Relaxed crystal structures

Pr3TbO6 (R-3), relaxed in r2SCAN:
{"group": "R-3", "cell": {"a": 10.071, "c": 11.731}, "sites": [["Pr", "18f", 0.0385, 0.2659, 0.2091], ["Tb", "3a", 0, 0, 0], ["Tb", "3b", 0, 0, 0.5], ["O", "18f", 0.0276, 0.1849, 0.8755], ["O", "18f", 0.0281, 0.2136, 0.4055]]}

Cd3TeO6 (P21/c), relaxed in r2SCAN:
{"group": "P2_1/c", "cell": {"a": 5.506, "b": 5.66, "c": 9.757, "beta": 124.36}, "sites": [["Cd", "2a", 0, 0, 0], ["Cd", "4e", 0.2288, 0.0471, 0.7418], ["Te", "2d", 0.5, 0, 0.5], ["O", "4e", 0.1607, 0.1767, 0.4495], ["O", "4e", 0.2529, 0.7211, 0.419], ["O", "4e", 0.3981, 0.0728, 0.278]]}

Sr3UO6 (P21/c), relaxed in r2SCAN:
{"group": "P2_1/c", "cell": {"a": 6.007, "b": 6.238, "c": 10.477, "beta": 124.59}, "sites": [["Sr", "2a", 0, 0, 0], ["Sr", "4e", 0.2288, 0.0508, 0.744], ["U", "2d", 0.5, 0, 0.5], ["O", "4e", 0.1671, 0.1768, 0.4487], ["O", "4e", 0.2505, 0.7264, 0.4243], ["O", "4e", 0.3935, 0.061, 0.2749]]}

SmB3O6 (C2/c), relaxed in r2SCAN:
{"group": "C2/c", "cell": {"a": 9.711, "b": 8.047, "c": 6.284, "beta": 126.3}, "sites": [["Sm", "4e", 0, 0.1995, 0.25], ["B", "4e", 0, 0.7796, 0.25], ["B", "8f", 0.2251, 0.4347, 0.0864], ["O", "8f", 0.1051, 0.1104, 0.7092], ["O", "8f", 0.1018, 0.3127, 0.9945], ["O", "8f", 0.2003, 0.4092, 0.503]]}
